Relaxed structures: P6222 TaGe2(10-10) on F-43m GaP(110)

2 cells of TaGe2(10-10) on 3 of GaP(110), with [0001] along [1-1-2]; the film is strained by −1.1% and −4.9% in the plane and +1.6% along its normal. The learned potential PET-MAD placed the film on the substrate, for up to three pairs of terminations. DFT then relaxed up to 6 Å on each side of the interface, with the rest of the substrate held and the rest of the film rigid, and the same atoms of each slab alone.

The interface (30 Ga, 36 Ge, 30 P and 18 Ta atoms), relaxed in r2SCAN+rVV10:
114
Lattice="3.8427 5.4344 0 -7.6854 5.4344 0 0 0 44.8" pbc="T T F"
P -0.006 1.202 6.58
P -3.849 6.637 6.58
P -0.006 6.637 6.58
Ga -1.927 2.338 7.18
Ga -5.77 7.773 7.18
Ga -1.927 7.773 7.18
Ga 0 0.001 8.63
Ga -3.843 5.435 8.63
Ga -0.001 5.435 8.63
P -5.766 4.078 8.716
P -1.923 4.078 8.716
P 1.919 4.078 8.716
P -0.001 1.336 10.607
Ga -1.92 2.704 10.644
P -3.843 6.77 10.607
P -0.001 6.77 10.607
Ga -5.763 8.138 10.644
Ga -1.92 8.138 10.644
Ga 0 0 12.543
P -5.764 4.076 12.543
P -1.921 4.076 12.543
P 1.921 4.076 12.543
Ga -3.843 5.434 12.543
Ga 0 5.434 12.543
P 0 1.359 14.464
Ga -1.921 2.717 14.464
Ga 1.921 2.717 14.464
P -3.843 6.793 14.464
P 0 6.793 14.464
Ga -1.921 8.152 14.464
Ga 0 0 16.386
P -5.764 4.076 16.386
P -1.921 4.076 16.386
P 1.921 4.076 16.386
Ga -3.843 5.434 16.386
Ga 0 5.434 16.386
P 0 1.359 18.307
Ga -1.921 2.717 18.307
Ga 1.921 2.717 18.307
P -3.843 6.793 18.307
P 0 6.793 18.307
Ga -1.921 8.152 18.307
Ga 0.004 0.03 20.249
P -5.764 4.105 20.206
P 1.93 4.104 20.182
Ga -3.827 5.436 20.232
Ga -0.001 5.434 20.233
P -1.912 4.059 20.271
Ga 1.914 2.722 22.051
P -3.834 6.845 22.129
P 0.013 6.789 22.141
Ga -1.874 8.16 22.086
P 0.017 1.377 22.205
Ga -1.931 2.74 22.257
P 1.896 4.234 23.847
Ga -7.514 5.33 24.025
Ga -3.836 5.473 24.012
P -1.801 9.336 24.104
P -1.924 4.092 24.212
Ga -0.184 5.783 24.284
Ta -1.583 7.687 26.034
Ta 2.055 4.691 26.151
Ge 0.406 0.683 26.423
Ge -0.094 3.301 26.433
Ge -3.107 3.386 26.351
Ge -3.776 6.285 26.453
Ge 0.167 6.135 27.073
Ge -3.627 8.843 27.149
Ta -1.407 1.778 28.107
Ta -5.168 4.566 28.058
Ta -5.809 7.624 28.105
Ta -2.022 4.974 28.164
Ge -1.658 7.486 28.821
Ge 2.131 4.722 28.899
Ge -3.319 3.142 29.485
Ge -0.068 3.606 29.46
Ge -7.161 5.861 29.482
Ge -3.874 6.334 29.529
Ta 0.233 6.098 30.319
Ta -3.606 8.819 30.27
Ge -1.332 1.797 30.942
Ge -5.178 4.518 30.937
Ge -2.034 4.954 30.94
Ge -5.88 7.673 30.94
Ge 2.155 4.738 31.663
Ge -1.688 7.455 31.663
Ta -3.276 3.174 32.433
Ta -0.101 3.587 32.43
Ta -7.119 5.892 32.433
Ta -3.943 6.304 32.43
Ge 0.232 6.098 33.232
Ge -3.61 8.815 33.232
Ge -1.37 1.816 33.913
Ge -5.213 4.534 33.913
Ge -2.01 4.949 33.908
Ge -5.852 7.666 33.908
Ta 2.156 4.739 34.564
Ta -1.687 7.456 34.564
Ge -3.271 3.092 35.354
Ge -0.112 3.677 35.352
Ge -7.114 5.809 35.354
Ge -3.955 6.394 35.352
Ge 0.231 6.1 36.217
Ge -3.612 8.817 36.217
Ta -1.299 1.765 36.715
Ta -5.142 4.482 36.715
Ta -2.082 5.001 36.709
Ta -5.925 7.718 36.709
Ge 2.143 4.742 37.558
Ge -1.699 7.459 37.558
Ge -3.16 2.931 38.269
Ge -0.231 3.851 38.285
Ge -7.003 5.648 38.269
Ge -4.074 6.568 38.285

The strained slab of P6222 TaGe2(10-10) alone (36 Ge and 18 Ta atoms), relaxed in r2SCAN+rVV10:
54
Lattice="3.8427 5.4344 0 -7.6854 5.4344 0 0 0 25.6" pbc="T T F"
Ta 2.179 4.808 6.776
Ta -1.664 7.526 6.775
Ge 0.496 0.749 6.882
Ge 0.02 3.432 6.881
Ge -3.346 3.468 6.882
Ge -3.823 6.15 6.88
Ge 0.259 6.169 7.789
Ge -3.584 8.886 7.789
Ta -1.351 1.889 8.615
Ta -5.194 4.605 8.615
Ta -1.975 5.014 8.614
Ta -5.818 7.731 8.614
Ge 2.179 4.81 9.417
Ge -1.663 7.527 9.417
Ge -3.299 3.23 10.003
Ge -0.027 3.672 10.003
Ge -7.142 5.947 10.003
Ge -3.87 6.39 10.003
Ta 0.258 6.168 10.806
Ta -3.585 8.885 10.806
Ge -1.316 1.875 11.469
Ge -5.159 4.593 11.469
Ge -2.011 5.026 11.467
Ge -5.854 7.744 11.467
Ge 2.18 4.81 12.189
Ge -1.662 7.527 12.189
Ta -3.251 3.246 12.959
Ta -0.075 3.659 12.956
Ta -7.094 5.963 12.959
Ta -3.918 6.376 12.956
Ge 0.258 6.169 13.758
Ge -3.585 8.886 13.758
Ge -1.345 1.888 14.44
Ge -5.188 4.605 14.44
Ge -1.984 5.021 14.434
Ge -5.827 7.738 14.434
Ta 2.181 4.811 15.091
Ta -1.661 7.528 15.091
Ge -3.246 3.164 15.88
Ge -0.087 3.749 15.879
Ge -7.089 5.881 15.88
Ge -3.93 6.466 15.879
Ge 0.256 6.172 16.743
Ge -3.587 8.889 16.743
Ta -1.274 1.837 17.241
Ta -5.117 4.554 17.241
Ta -2.057 5.073 17.236
Ta -5.899 7.79 17.236
Ge 2.169 4.814 18.084
Ge -1.674 7.531 18.084
Ge -3.135 3.003 18.795
Ge -0.206 3.923 18.811
Ge -6.978 5.72 18.795
Ge -4.048 6.64 18.811

The interface (30 Ga, 36 Ge, 30 P and 18 Ta atoms), relaxed in r2SCAN+rVV10:
114
Lattice="3.8427 5.4344 0 -7.6854 5.4344 0 0 0 44.8" pbc="T T F"
P -0.006 1.202 6.571
P -3.849 6.637 6.571
P -0.006 6.637 6.571
Ga -1.927 2.338 7.171
Ga -5.77 7.773 7.171
Ga -1.927 7.773 7.171
Ga 0 0.001 8.62
Ga -3.843 5.435 8.62
Ga -0.001 5.435 8.62
P -5.766 4.078 8.706
P -1.923 4.078 8.706
P 1.919 4.078 8.706
P -0.001 1.336 10.597
Ga -1.92 2.704 10.635
P -3.843 6.77 10.597
P -0.001 6.77 10.597
Ga -5.763 8.138 10.635
Ga -1.92 8.138 10.635
Ga 0 0 12.533
P -5.764 4.076 12.533
P -1.921 4.076 12.533
P 1.921 4.076 12.533
Ga -3.843 5.434 12.533
Ga 0 5.434 12.533
P 0 1.359 14.455
Ga -1.921 2.717 14.455
Ga 1.921 2.717 14.455
P -3.843 6.793 14.455
P 0 6.793 14.455
Ga -1.921 8.152 14.455
Ga 0 0 16.376
P -5.764 4.076 16.376
P -1.921 4.076 16.376
P 1.921 4.076 16.376
Ga -3.843 5.434 16.376
Ga 0 5.434 16.376
P 0 1.359 18.297
Ga -1.921 2.717 18.297
Ga 1.921 2.717 18.297
P -3.843 6.793 18.297
P 0 6.793 18.297
Ga -1.921 8.152 18.297
P -1.936 4.082 20.224
P 1.896 4.069 20.236
Ga -3.863 5.432 20.215
Ga -0.012 5.438 20.238
Ga 3.817 5.42 20.204
P -1.937 9.509 20.218
P -0.026 1.356 22.11
Ga -1.94 2.719 22.143
P -3.868 6.826 22.112
Ga -1.92 8.132 22.126
Ga 1.88 2.707 22.169
P -0.003 6.802 22.18
P -2.014 4.165 24.001
Ga 3.7 5.406 23.975
Ga -4.003 5.535 24.043
P -1.975 9.477 24.034
P 1.817 4.02 24.127
Ga -0.07 5.486 24.145
Ge -0.952 0.803 26.147
Ge -1.379 3.6 26.215
Ge -4.95 6.483 26.196
Ge -1.306 8.767 26.227
Ge 2.531 3.579 26.451
Ge -1.123 6.22 26.549
Ta 0.483 2.328 27.787
Ta -6.689 4.776 27.791
Ta -3.406 5 27.787
Ta 0.992 7.441 27.759
Ge -3.19 7.617 28.212
Ge 0.758 4.872 28.282
Ge 2.883 6.01 29.146
Ge -1.445 3.726 29.154
Ge -5.286 6.469 29.17
Ge -0.974 8.743 29.158
Ta -1.215 6.244 29.811
Ta -5.052 8.949 29.924
Ge 0.366 2.382 30.573
Ge -3.454 5.098 30.569
Ge 1.043 7.373 30.561
Ge -2.786 10.09 30.566
Ge 0.706 4.886 31.24
Ge -3.121 7.588 31.248
Ta -1.541 3.726 32.056
Ta 2.969 6.03 32.059
Ta -5.384 6.443 32.056
Ta -0.874 8.748 32.059
Ge -1.207 6.237 32.825
Ge -5.05 8.954 32.825
Ge 0.397 2.363 33.524
Ge -3.445 5.08 33.524
Ge 1.03 7.394 33.527
Ge -2.813 10.111 33.527
Ta 0.716 4.877 34.211
Ta -3.127 7.594 34.211
Ge -1.526 3.771 34.973
Ge 2.95 5.988 34.979
Ge -5.369 6.488 34.973
Ge -0.892 8.705 34.979
Ge -1.206 6.236 35.572
Ge -5.049 8.953 35.572
Ta 0.374 2.365 36.353
Ta -3.468 5.082 36.353
Ta 1.055 7.398 36.363
Ta -2.788 10.115 36.363
Ge 0.714 4.878 37.237
Ge -3.128 7.595 37.237
Ge -0.669 0.614 38.068
Ge -4.512 3.331 38.068
Ge -1.754 3.728 38.071
Ge -5.597 6.445 38.071
Ta -1.199 6.242 38.229
Ta -5.042 8.96 38.229

The strained slab of P6222 TaGe2(10-10) alone (36 Ge and 18 Ta atoms), relaxed in r2SCAN+rVV10:
54
Lattice="3.8427 5.4344 0 -7.6854 5.4344 0 0 0 25.6" pbc="T T F"
Ge -1.362 3.757 6.743
Ge 2.678 6.05 6.747
Ge -5.205 6.474 6.743
Ge -1.165 8.767 6.747
Ge -1.265 6.262 7.411
Ge -5.108 8.979 7.411
Ta 0.375 2.331 8.309
Ta -3.468 5.049 8.309
Ta 0.939 7.477 8.307
Ta -2.904 10.194 8.307
Ge 0.656 4.904 8.855
Ge -3.186 7.622 8.855
Ge -1.518 3.776 9.684
Ge 2.831 6.032 9.684
Ge -5.361 6.493 9.684
Ge -1.012 8.749 9.685
Ta -1.265 6.263 10.498
Ta -5.108 8.98 10.498
Ge 0.314 2.408 11.139
Ge -3.529 5.126 11.139
Ge 0.997 7.401 11.139
Ge -2.846 10.118 11.139
Ge 0.656 4.904 11.841
Ge -3.187 7.622 11.841
Ta -1.599 3.753 12.638
Ta 2.91 6.057 12.641
Ta -5.442 6.47 12.638
Ta -0.933 8.774 12.641
Ge -1.266 6.264 13.406
Ge -5.108 8.981 13.406
Ge 0.339 2.39 14.105
Ge -3.504 5.107 14.105
Ge 0.971 7.421 14.109
Ge -2.872 10.138 14.109
Ta 0.657 4.904 14.792
Ta -3.185 7.621 14.792
Ge -1.585 3.798 15.555
Ge 2.892 6.014 15.56
Ge -5.428 6.515 15.555
Ge -0.951 8.732 15.56
Ge -1.265 6.263 16.154
Ge -5.107 8.98 16.154
Ta 0.316 2.392 16.934
Ta -3.527 5.109 16.934
Ta 0.996 7.425 16.945
Ta -2.847 10.142 16.945
Ge 0.656 4.904 17.819
Ge -3.187 7.622 17.819
Ge -0.728 0.641 18.649
Ge -4.57 3.358 18.649
Ge -1.813 3.754 18.652
Ge -5.655 6.472 18.652
Ta -1.258 6.269 18.811
Ta -5.1 8.986 18.811
